Relaxed structures: P63/mmc InGaO3(10-12) on Fd-3m Si(111)

2 cells of InGaO3(10-12) on 7 of Si(111), with [1-210] along [1-21]; the film is strained by +0.8% and +0.1% in the plane and −0.3% along its normal. The learned potential PET-MAD placed the film on the substrate, for up to three pairs of terminations. DFT then relaxed up to 6 Å on each side of the interface, with the rest of the substrate held and the rest of the film rigid, and the same atoms of each slab alone.

The interface (28 Ga, 7 H, 28 In, 84 O and 112 Si atoms), relaxed in r2SCAN+rVV10:
259
Lattice="0 6.6516 0 -13.441 -3.3258 0 0 0 57.6" pbc="T T F"
H -13.43 -3.32 7.001
H -11.509 0.006 7.001
H -7.669 0.006 7.001
H -3.829 0.006 7.001
H -9.589 3.332 7.001
H -5.749 3.332 7.001
H -1.909 3.332 7.001
Si -13.432 -3.322 8.495
Si -11.512 0.004 8.495
Si -7.672 0.004 8.495
Si -3.832 0.004 8.495
Si -9.592 3.33 8.495
Si -5.752 3.33 8.495
Si -1.911 3.33 8.495
Si -11.513 -2.215 9.251
Si -13.433 1.111 9.251
Si -9.593 1.111 9.251
Si -5.753 1.111 9.251
Si -1.913 1.111 9.251
Si -7.673 4.437 9.251
Si -3.833 4.437 9.251
Si -11.512 -2.214 11.6
Si -13.432 1.112 11.6
Si -9.591 1.112 11.6
Si -5.751 1.112 11.6
Si -1.911 1.112 11.6
Si -7.671 4.438 11.6
Si -3.831 4.438 11.6
Si -13.431 -1.106 12.38
Si -9.591 -1.106 12.38
Si -5.751 -1.106 12.38
Si -11.511 2.22 12.38
Si -7.671 2.22 12.38
Si -3.831 2.22 12.38
Si -1.911 5.546 12.38
Si -9.601 -1.109 14.727
Si -5.76 -1.109 14.727
Si -11.521 2.217 14.727
Si -7.681 2.217 14.727
Si -3.84 2.217 14.727
Si 0 2.217 14.727
Si -1.92 5.543 14.727
Si -11.521 0 15.51
Si -7.681 0 15.51
Si -3.84 0 15.51
Si 0 0 15.51
Si -9.601 3.326 15.51
Si -5.76 3.326 15.51
Si -1.92 3.326 15.51
Si -11.521 0 17.862
Si -7.681 0 17.862
Si -3.84 0 17.862
Si 0 0 17.862
Si -9.601 3.326 17.862
Si -5.76 3.326 17.862
Si -1.92 3.326 17.862
Si -11.521 -2.217 18.646
Si -9.601 1.109 18.646
Si -5.76 1.109 18.646
Si -1.92 1.109 18.646
Si -7.681 4.434 18.646
Si -3.84 4.434 18.646
Si 0 4.434 18.646
Si -11.521 -2.217 20.998
Si -9.601 1.109 20.998
Si -5.76 1.109 20.998
Si -1.92 1.109 20.998
Si -7.681 4.434 20.998
Si -3.84 4.434 20.998
Si 0 4.434 20.998
Si -9.601 -1.109 21.782
Si -5.76 -1.109 21.782
Si -11.521 2.217 21.782
Si -7.681 2.217 21.782
Si -3.84 2.217 21.782
Si 0 2.217 21.782
Si -1.92 5.543 21.782
Si -9.601 -1.109 24.133
Si -5.76 -1.109 24.133
Si -11.521 2.217 24.133
Si -7.681 2.217 24.133
Si -3.84 2.217 24.133
Si 0 2.217 24.133
Si -1.92 5.543 24.133
Si -11.521 0 24.917
Si -7.681 0 24.917
Si -3.84 0 24.917
Si 0 0 24.917
Si -9.601 3.326 24.917
Si -5.76 3.326 24.917
Si -1.92 3.326 24.917
Si -3.871 -0.005 27.244
Si -11.504 -0.01 27.264
Si -7.663 -0.003 27.271
Si 0.001 0.024 27.304
Si -5.766 3.336 27.29
Si -1.936 3.321 27.262
Si -9.626 3.365 27.266
Si -13.432 1.095 27.986
Si -9.581 1.14 27.966
Si -1.976 1.095 28.035
Si -5.757 1.117 28.078
Si -7.705 4.433 28.086
Si -3.83 4.453 28.062
Si -11.524 -2.189 28.172
Si -13.405 1.095 30.316
Si -9.579 1.202 30.274
Si -5.751 1.09 30.436
Si -2.097 1.089 30.391
Si -3.831 4.416 30.418
Si -7.715 4.424 30.456
Si -11.503 -2.173 30.608
Si -0.165 2.176 31.056
Si -1.856 5.508 31.146
Si -5.784 -1.159 31.215
Si -9.517 -0.895 31.241
Si -11.494 2.171 31.179
Si -7.655 2.172 31.231
Si -3.946 2.268 31.398
O -0.727 2.114 32.726
O -5.938 -1.399 32.849
O -9.383 -0.283 32.837
O -1.264 5.41 32.823
O -7.51 1.953 32.889
O -9.688 3.642 33.407
Ga -0.782 0.429 33.641
Ga -0.652 3.757 33.641
In -4.324 0.255 33.676
In -4.595 3.6 33.728
In -11.075 2.053 33.756
In -10.775 -1.376 34.1
O -12.491 -2.917 34.237
O -12.342 0.261 34.224
Ga -7.95 0.261 34.18
Ga -8.07 3.3 34.212
O -6.274 0.314 35.004
O -6.434 3.561 35.045
O -8.667 -1.267 35.139
O -1.887 0.354 35.117
O -8.777 1.723 35.096
O -1.813 3.65 35.058
O -4.021 5.201 35.105
O -4.026 2.026 35.182
O -11.173 2.022 35.995
Ga -2.276 2.02 36.006
Ga -2.273 5.296 35.978
O -11.146 -1.347 36.165
In -5.806 -1.36 36.356
In -5.758 1.948 36.418
In -12.509 -3 36.462
In -12.461 0.342 36.467
O -0.463 2.01 36.782
O -0.468 5.311 36.765
Ga -9.315 -1.339 36.915
Ga -9.384 1.949 36.875
O -7.579 1.973 37.641
O -7.56 -1.345 37.676
O -9.802 0.322 37.739
O -5.261 0.29 37.714
O -3.077 1.985 37.729
O -9.766 3.623 37.725
O -5.27 3.652 37.704
O -3.067 5.308 37.702
O -12.413 -2.991 38.601
O -12.413 0.334 38.601
Ga -3.491 0.323 38.575
Ga -3.491 3.649 38.575
In -7.06 0.32 39.005
In -0.339 1.984 39.004
In -7.06 3.646 39.005
In -0.339 5.31 39.004
Ga -10.629 0.32 39.435
O -1.706 0.309 39.408
Ga -10.629 3.645 39.435
O -1.706 3.635 39.408
O -11.047 -1.342 40.296
O -6.526 -1.33 40.326
O -8.847 0.309 40.272
O -4.326 0.322 40.301
O -11.047 1.984 40.296
O -6.526 1.996 40.326
O -8.847 3.634 40.272
O -4.326 3.648 40.301
Ga -4.743 1.986 41.162
O -0.223 1.997 41.188
Ga -4.743 5.312 41.162
O -0.223 5.323 41.188
In -8.311 -1.343 41.592
In -1.59 0.321 41.591
In -8.311 1.983 41.592
In -1.59 3.647 41.591
Ga -11.881 -1.343 42.022
Ga -11.881 1.983 42.022
O -2.958 1.972 41.995
O -2.958 5.298 41.995
O -12.298 -3.005 42.883
O -10.098 -1.354 42.859
O -5.577 -1.341 42.888
O -12.298 0.321 42.883
O -7.777 0.333 42.913
O -10.098 1.971 42.859
O -5.577 1.985 42.888
O -7.777 3.658 42.913
Ga -5.994 0.323 43.749
Ga -5.994 3.649 43.749
O -1.474 0.334 43.775
O -1.474 3.66 43.775
In -9.563 0.32 44.179
In -2.841 1.984 44.178
In -9.563 3.645 44.179
In -2.841 5.31 44.178
Ga -13.132 -3.006 44.61
Ga -13.132 0.32 44.61
O -4.209 0.309 44.583
O -4.209 3.635 44.583
O -6.856 0.323 45.418
O -6.856 3.648 45.418
O -9.048 -1.341 45.517
O -11.332 0.321 45.48
O -9.048 1.985 45.517
O -0.094 1.985 45.473
O -11.332 3.647 45.48
O -0.094 5.311 45.473
Ga -7.233 -1.34 46.202
Ga -7.233 1.986 46.202
O -2.719 1.98 46.371
O -2.719 5.305 46.371
In -10.882 -1.341 46.799
In -4.05 0.317 46.761
In -10.882 1.985 46.799
In -4.05 3.643 46.761
O -5.447 -1.345 47.047
O -5.447 1.981 47.047
Ga -0.899 1.98 47.251
Ga -0.899 5.306 47.251
O -7.889 -1.338 47.978
O -1.396 0.317 48.046
O -7.889 1.988 47.978
O -1.396 3.643 48.046
O -12.577 -1.347 48.061
O -12.577 1.978 48.061
O -10.162 0.324 48.172
O -10.162 3.65 48.172
Ga -8.425 0.324 48.728
Ga -8.425 3.649 48.728
O -4.274 0.316 49.02
O -4.274 3.642 49.02
In -5.706 -1.343 49.193
In -5.706 1.983 49.193
In -12.004 0.337 49.581
In -12.004 3.663 49.581
Ga -2.429 0.317 49.668
Ga -2.429 3.643 49.668
O -6.936 0.321 49.842
O -6.936 3.647 49.842
O -2.203 1.98 50.326
O -2.203 5.306 50.326
O -11.592 -1.323 50.627
O -11.592 2.003 50.627

The strained slab of P63/mmc InGaO3(10-12) alone (28 Ga, 28 In and 84 O atoms), relaxed in r2SCAN+rVV10:
140
Lattice="0 6.6516 0 -13.441 -3.3258 0 0 0 32" pbc="T T F"
O -5.011 5.376 7.005
O -1.139 2.085 7.284
O -1.098 5.403 7.274
O -9.851 0.355 7.64
O -7.106 1.597 7.569
O -9.617 3.575 7.671
Ga -0.763 0.42 7.888
Ga -0.771 3.743 7.914
In -5.174 0.442 8.06
In -10.947 2.009 8.344
In -4.428 3.971 8.34
In -10.742 -1.375 8.383
Ga -7.934 3.147 8.404
O -12.363 -2.922 8.49
O -12.469 0.402 8.613
Ga -8.208 0.408 8.663
O -4.212 2.036 9.13
O -6.426 3.721 9.396
O -2.104 3.752 9.425
O -8.762 -1.215 9.492
O -1.808 0.426 9.53
O -8.788 1.957 9.621
O -6.534 0.307 9.689
O -4.108 5.57 9.661
Ga -2.248 2.068 10.281
Ga -2.309 5.443 10.366
O -11.211 -1.302 10.5
O -11.228 2.091 10.506
In -12.6 -2.925 10.771
In -12.513 0.397 10.802
In -5.832 2.039 10.777
In -5.862 -1.288 10.859
O -0.501 2.111 11.161
O -0.52 5.362 11.163
Ga -9.387 -1.265 11.252
Ga -9.429 2.067 11.343
O -3.171 2.061 11.958
O -7.633 -1.28 12.091
O -9.825 0.388 12.127
O -5.306 0.418 12.142
O -7.614 2.065 12.072
O -9.798 3.736 12.139
O -5.308 3.69 12.083
O -3.108 5.381 12.132
Ga -3.538 0.397 12.946
Ga -3.538 3.723 12.946
O -12.459 -2.918 12.972
O -12.459 0.408 12.972
In -7.106 0.394 13.376
In -0.385 2.058 13.375
In -7.106 3.719 13.376
In -0.385 5.383 13.375
Ga -10.676 0.394 13.806
O -1.753 0.383 13.779
Ga -10.676 3.719 13.806
O -1.753 3.709 13.779
O -8.893 0.382 14.643
O -8.893 3.708 14.643
O -11.093 -1.268 14.667
O -6.572 -1.256 14.697
O -4.372 0.396 14.672
O -11.093 2.057 14.667
O -6.572 2.069 14.697
O -4.372 3.722 14.672
Ga -4.789 2.06 15.533
Ga -4.789 5.385 15.533
O -0.27 2.071 15.559
O -0.27 5.397 15.559
In -8.358 -1.269 15.963
In -1.637 0.395 15.962
In -8.358 2.056 15.963
In -1.637 3.721 15.962
Ga -11.927 -1.269 16.393
O -3.004 2.046 16.366
Ga -11.927 2.056 16.393
O -3.004 5.372 16.366
O -10.145 -1.281 17.231
O -10.145 2.045 17.231
O -12.345 -2.931 17.254
O -5.624 -1.267 17.259
O -12.345 0.394 17.254
O -7.823 0.407 17.284
O -5.624 2.059 17.259
O -7.823 3.732 17.284
Ga -6.041 0.397 18.12
O -1.521 0.408 18.146
Ga -6.041 3.723 18.12
O -1.521 3.734 18.146
In -2.888 2.058 18.549
In -2.888 5.383 18.549
In -9.609 0.393 18.55
In -9.609 3.719 18.55
Ga -13.179 -2.932 18.98
Ga -13.179 0.393 18.98
O -4.256 0.383 18.954
O -4.256 3.709 18.954
O -6.902 0.396 19.789
O -0.141 2.059 19.844
O -6.902 3.722 19.789
O -0.141 5.384 19.844
O -9.095 -1.267 19.888
O -11.379 0.395 19.851
O -9.095 2.059 19.888
O -11.379 3.721 19.851
Ga -7.28 -1.266 20.573
Ga -7.28 2.06 20.573
O -2.766 2.053 20.742
O -2.766 5.379 20.742
In -4.097 0.391 21.132
In -4.097 3.717 21.132
In -10.928 -1.267 21.17
In -10.928 2.059 21.17
O -5.493 -1.271 21.419
O -5.493 2.055 21.419
Ga -0.945 2.054 21.622
Ga -0.945 5.379 21.622
O -7.936 -1.264 22.349
O -7.936 2.062 22.349
O -12.624 -1.273 22.432
O -1.443 0.391 22.417
O -12.624 2.052 22.432
O -1.443 3.716 22.417
O -10.208 0.398 22.543
O -10.208 3.723 22.543
Ga -8.472 0.398 23.1
Ga -8.472 3.723 23.1
O -4.321 0.39 23.391
O -4.321 3.716 23.391
In -5.753 -1.269 23.564
In -5.753 2.057 23.564
In -12.051 -2.915 23.952
In -12.051 0.411 23.952
Ga -2.475 0.391 24.039
Ga -2.475 3.717 24.039
O -6.983 0.395 24.213
O -6.983 3.721 24.213
O -2.249 2.054 24.697
O -2.249 5.38 24.697
O -11.639 -1.249 24.998
O -11.639 2.077 24.998
